Relaxed crystal structures

Ta2NiTeSe4 (Cmcm), relaxed in r2SCAN+rVV10:
{"group": "Cmcm", "cell": {"a": 3.51, "b": 13.239, "c": 15.896}, "sites": [["Ni", "4c", 0, 0.2106, 0.25], ["Ta", "8f", 0, 0.2731, 0.607], ["Te", "4c", 0, 0.8465, 0.25], ["Se", "8f", 0, 0.0935, 0.141], ["Se", "8f", 0, 0.3548, 0.0456]]}

CsTa3Ni4Sb2 (P4/nmm), relaxed in r2SCAN+rVV10:
{"group": "P4/nmm", "origin": 1, "cell": {"a": 4.415, "c": 23.123}, "sites": [["Ta", "2a", 0, 0, 0], ["Ni", "2c", 0, 0.5, 0.0575], ["Ni", "2c", 0, 0.5, 0.9426], ["Ni", "4f", 0, 0, 0.1113], ["Ta", "2c", 0, 0.5, 0.1701], ["Ta", "2c", 0, 0.5, 0.8303], ["Sb", "4f", 0, 0, 0.2584], ["Cs", "2c", 0, 0.5, 0.3958]]}

Cs2TaNiAs2 (P-4m2), relaxed in r2SCAN+rVV10:
{"group": "P-4m2", "cell": {"a": 4.01, "c": 12.497}, "sites": [["Ta", "1a", 0, 0, 0], ["Ni", "1b", 0.5, 0.5, 0], ["As", "2g", 0, 0.5, 0.1197], ["Cs", "2g", 0, 0.5, 0.7085]]}

Cs2HfNiAs2 (P-4m2), relaxed in r2SCAN+rVV10:
{"group": "P-4m2", "cell": {"a": 4.126, "c": 12.635}, "sites": [["Hf", "1a", 0, 0, 0], ["Ni", "1b", 0.5, 0.5, 0], ["As", "2g", 0, 0.5, 0.1214], ["Cs", "2g", 0, 0.5, 0.717]]}

K2TaNiAs2 (P-4m2), relaxed in r2SCAN+rVV10:
{"group": "P-4m2", "cell": {"a": 3.945, "c": 11.037}, "sites": [["Ta", "1a", 0, 0, 0], ["Ni", "1b", 0.5, 0.5, 0], ["As", "2g", 0, 0.5, 0.1394], ["K", "2g", 0, 0.5, 0.6986]]}

Cs4Ta3Ni3As6 (C222), relaxed in r2SCAN+rVV10:
{"group": "C222", "cell": {"a": 16.65, "b": 5.524, "c": 12.996}, "sites": [["Ta", "2a", 0, 0, 0], ["Ta", "4e", 0.3346, 0, 0], ["Ni", "2b", 0, 0.5, 0], ["Ni", "4e", 0.1653, 0, 0], ["As", "8l", 0.0827, 0.7492, 0.1202], ["As", "4k", 0.25, 0.25, 0.1157], ["Cs", "8l", 0.0978, 0.2452, 0.2915]]}

CsTaNiAs2 (I-4m2), relaxed in r2SCAN+rVV10:
{"group": "I-4m2", "cell": {"a": 3.943, "c": 15.609}, "sites": [["Cs", "2a", 0, 0, 0], ["Ta", "2c", 0, 0.5, 0.25], ["Ni", "2d", 0, 0.5, 0.75], ["As", "4e", 0, 0, 0.3475]]}

K6Ta3Ni3Zn4As10 (P-4m2), relaxed in r2SCAN+rVV10:
{"group": "P-4m2", "cell": {"a": 3.996, "c": 36.266}, "sites": [["Ta", "1a", 0, 0, 0], ["Ni", "1b", 0.5, 0.5, 0], ["As", "2g", 0, 0.5, 0.0412], ["K", "2g", 0, 0.5, 0.9037], ["As", "2g", 0, 0.5, 0.1508], ["Ta", "2f", 0.5, 0.5, 0.1922], ["Ni", "2e", 0, 0, 0.1917], ["As", "2g", 0, 0.5, 0.7669], ["K", "2g", 0, 0.5, 0.2922], ["As", "2g", 0, 0.5, 0.656], ["Zn", "2e", 0, 0, 0.3858], ["Zn", "2f", 0.5, 0.5, 0.3858], ["As", "2g", 0, 0.5, 0.4294], ["K", "2g", 0, 0.5, 0.5334]]}

Cs6Ta3Ni3Zn4As10 (P-4m2), relaxed in r2SCAN:
{"group": "P-4m2", "cell": {"a": 4.057, "c": 41.319}, "sites": [["Ta", "1a", 0, 0, 0], ["Ni", "1b", 0.5, 0.5, 0], ["As", "2g", 0, 0.5, 0.0353], ["Cs", "2g", 0, 0.5, 0.9059], ["As", "2g", 0, 0.5, 0.1522], ["Ta", "2f", 0.5, 0.5, 0.1878], ["Ni", "2e", 0, 0, 0.1873], ["As", "2g", 0, 0.5, 0.7772], ["Cs", "2g", 0, 0.5, 0.2847], ["As", "2g", 0, 0.5, 0.6606], ["Zn", "2e", 0, 0, 0.3754], ["Zn", "2f", 0.5, 0.5, 0.3754], ["As", "2g", 0, 0.5, 0.413], ["Cs", "2g", 0, 0.5, 0.5422]]}

Cs6Ta3Ni3Cu2Zn2As10 (P-4m2), relaxed in r2SCAN:
{"group": "P-4m2", "cell": {"a": 3.985, "c": 44.625}, "sites": [["Ta", "1a", 0, 0, 0], ["Ni", "1b", 0.5, 0.5, 0], ["As", "2g", 0, 0.5, 0.0337], ["Cs", "2g", 0, 0.5, 0.9116], ["As", "2g", 0, 0.5, 0.1426], ["Ta", "2f", 0.5, 0.5, 0.1764], ["Ni", "2e", 0, 0, 0.176], ["As", "2g", 0, 0.5, 0.7901], ["Cs", "2g", 0, 0.5, 0.2674], ["As", "2g", 0, 0.5, 0.6809], ["Zn", "2e", 0, 0, 0.3526], ["Cu", "2f", 0.5, 0.5, 0.3527], ["As", "2g", 0, 0.5, 0.3865], ["Cs", "2g", 0, 0.5, 0.568]]}

Cs6Ta3Ni3Zn4As10 (P-4m2), relaxed in r2SCAN+rVV10:
{"group": "P-4m2", "cell": {"a": 4.011, "c": 43.557}, "sites": [["Ta", "1a", 0, 0, 0], ["Ni", "1b", 0.5, 0.5, 0], ["As", "2g", 0, 0.5, 0.034], ["Cs", "2g", 0, 0.5, 0.9115], ["As", "2g", 0, 0.5, 0.1426], ["Ta", "2f", 0.5, 0.5, 0.1768], ["Ni", "2e", 0, 0, 0.1764], ["As", "2g", 0, 0.5, 0.7894], ["Cs", "2g", 0, 0.5, 0.2672], ["As", "2g", 0, 0.5, 0.6812], ["Zn", "2e", 0, 0, 0.3535], ["Zn", "2f", 0.5, 0.5, 0.3534], ["As", "2g", 0, 0.5, 0.389], ["Cs", "2g", 0, 0.5, 0.5658]]}

CsNi2As2 (I4/mmm), relaxed in r2SCAN+rVV10:
{"group": "I4/mmm", "cell": {"a": 3.997, "c": 13.961}, "sites": [["Cs", "2a", 0, 0, 0], ["Ni", "4d", 0, 0.5, 0.25], ["As", "4e", 0, 0, 0.3324]]}

Cs4Ta2Ni3Zn2As7 (P-4m2), relaxed in r2SCAN+rVV10:
{"group": "P-4m2", "cell": {"a": 3.998, "c": 58.448}, "sites": [["Ni", "1a", 0, 0, 0], ["Ni", "1b", 0.5, 0.5, 0], ["As", "2g", 0, 0.5, 0.0197], ["Cs", "2g", 0, 0.5, 0.9405], ["As", "2g", 0, 0.5, 0.1003], ["Ta", "2e", 0, 0, 0.1258], ["Ni", "2f", 0.5, 0.5, 0.1258], ["As", "2g", 0, 0.5, 0.8487], ["Cs", "2g", 0, 0.5, 0.1919], ["As", "2g", 0, 0.5, 0.7677], ["Ta", "2f", 0.5, 0.5, 0.2579], ["Ni", "2e", 0, 0, 0.2576], ["As", "2g", 0, 0.5, 0.2832], ["Cs", "2g", 0, 0.5, 0.6746], ["As", "2g", 0, 0.5, 0.364], ["Zn", "2e", 0, 0, 0.39], ["Zn", "2f", 0.5, 0.5, 0.3899], ["As", "2g", 0, 0.5, 0.5835], ["Cs", "2g", 0, 0.5, 0.4505]]}

Cs4Ta2Ni3Zn2As7 (Pm), relaxed in r2SCAN+rVV10:
{"group": "Pm", "cell": {"a": 3.994, "b": 3.999, "c": 58.485, "beta": 89.87}, "sites": [["Ni", "1a", 0.05, 0, 0], ["Ni", "1b", 0.55, 0.5, 0.0001], ["As", "1b", 1.0493, 0.5, 0.0197], ["As", "1a", 0.5507, 0, 0.9803], ["Cs", "1a", 0.548, 0, 0.0595], ["Cs", "1b", 0.052, 0.5, 0.9405], ["As", "1b", 1.0467, 0.5, 0.1004], ["As", "1a", 0.5533, 0, 0.8997], ["Ta", "1a", 1.0458, 0, 0.1258], ["Ta", "1a", 0.0542, 0, 0.8742], ["Ni", "1b", 0.5458, 0.5, 0.1259], ["Ni", "1b", 0.5542, 0.5, 0.8742], ["As", "1a", 0.545, 0, 0.1513], ["As", "1b", 0.055, 0.5, 0.8488], ["Cs", "1b", 1.0437, 0.5, 0.1919], ["Cs", "1a", 0.5563, 0, 0.8081], ["As", "1a", 0.5423, 0, 0.2323], ["As", "1b", 0.0577, 0.5, 0.7678], ["Ta", "1b", 0.5415, 0.5, 0.2579], ["Ta", "1b", 0.5585, 0.5, 0.7422], ["Ni", "1a", 1.0415, 0, 0.2576], ["Ni", "1a", 0.0585, 0, 0.7425], ["As", "1b", 1.0407, 0.5, 0.2832], ["As", "1a", 0.5593, 0, 0.7169], ["Cs", "1a", 0.5393, 0, 0.3254], ["Cs", "1b", 0.0607, 0.5, 0.6747], ["As", "1b", 1.038, 0.5, 0.364], ["As", "1a", 0.562, 0, 0.6361], ["Zn", "1a", 1.0372, 0, 0.3899], ["Zn", "1a", 0.0628, 0, 0.61], ["Zn", "1b", 0.5372, 0.5, 0.39], ["Zn", "1b", 0.5628, 0.5, 0.6102], ["As", "1a", 0.5363, 0, 0.4165], ["As", "1b", 0.0637, 0.5, 0.5835], ["Cs", "1b", 1.0352, 0.5, 0.4505], ["Cs", "1a", 0.5648, 0, 0.5496]]}

Cs4Ta2Ni3Zn2As7 (P1), relaxed in r2SCAN+rVV10:
{"group": "P1", "cell": {"a": 4.022, "b": 7.758, "c": 29.278, "alpha": 86.32, "beta": 88.02, "gamma": 90.01}, "sites": [["Ni", "1a", 0, 0, 0], ["Ni", "1a", 0, 0.5, 0], ["Zn", "1a", 0.499, 0.2491, 0.0039], ["Zn", "1a", 0.499, 0.749, 0.0039], ["As", "1a", 0.9875, 0.238, 0.0497], ["As", "1a", 0.9875, 0.7379, 0.0497], ["As", "1a", 0.5115, 0.0111, 0.9543], ["As", "1a", 0.5115, 0.511, 0.9543], ["Cs", "1a", 0.4678, 0.4689, 0.1282], ["Cs", "1a", 0.4678, 0.969, 0.1282], ["Cs", "1a", 0.0311, 0.2799, 0.876], ["Cs", "1a", 0.0311, 0.7801, 0.8761], ["As", "1a", 0.9475, 0.199, 0.211], ["As", "1a", 0.9465, 0.6988, 0.2108], ["As", "1a", 0.5524, 0.0503, 0.7911], ["As", "1a", 0.5526, 0.5508, 0.7912], ["Ta", "1a", 0.9338, 0.4362, 0.2643], ["Ta", "1a", 0.9337, 0.9358, 0.2642], ["Ni", "1a", 0.4344, 0.1864, 0.2628], ["Ni", "1a", 0.4336, 0.6863, 0.2626], ["Ta", "1a", 0.065, 0.0626, 0.7409], ["Ta", "1a", 0.0652, 0.5632, 0.741], ["Ni", "1a", 0.5661, 0.3137, 0.7386], ["Ni", "1a", 0.5656, 0.8129, 0.7384], ["As", "1a", 0.4212, 0.4243, 0.3148], ["As", "1a", 0.421, 0.923, 0.3147], ["As", "1a", 0.0792, 0.3255, 0.6874], ["As", "1a", 0.0783, 0.8264, 0.687], ["Cs", "1a", 0.8264, 0.1551, 0.3971], ["Cs", "1a", 0.9866, 0.6561, 0.3998], ["Cs", "1a", 0.5697, 0.0999, 0.6044], ["Cs", "1a", 0.6189, 0.5937, 0.61], ["As", "1a", 0.5425, 0.8146, 0.4964], ["As", "1a", 0.049, 0.3118, 0.5071], ["Zn", "1a", 0.5437, 0.4851, 0.5006], ["Zn", "1a", 0.0487, 0.9845, 0.5027]]}

Cs4Ta2Ni3Zn2As7 (P-4m2), relaxed in r2SCAN+rVV10:
{"group": "P-4m2", "cell": {"a": 4.017, "c": 55.065}, "sites": [["Ni", "1a", 0, 0, 0], ["Ni", "1b", 0.5, 0.5, 0], ["As", "2g", 0, 0.5, 0.0206], ["Cs", "2g", 0, 0.5, 0.9372], ["As", "2g", 0, 0.5, 0.106], ["Ta", "2e", 0, 0, 0.1329], ["Ni", "2f", 0.5, 0.5, 0.1329], ["As", "2g", 0, 0.5, 0.8403], ["Cs", "2g", 0, 0.5, 0.2028], ["As", "2g", 0, 0.5, 0.7545], ["Ta", "2f", 0.5, 0.5, 0.2725], ["Ni", "2e", 0, 0, 0.2722], ["As", "2g", 0, 0.5, 0.2992], ["Cs", "2g", 0, 0.5, 0.6558], ["As", "2g", 0, 0.5, 0.3847], ["Zn", "2e", 0, 0, 0.4119], ["Zn", "2f", 0.5, 0.5, 0.4119], ["As", "2g", 0, 0.5, 0.5599], ["Cs", "2g", 0, 0.5, 0.4733]]}
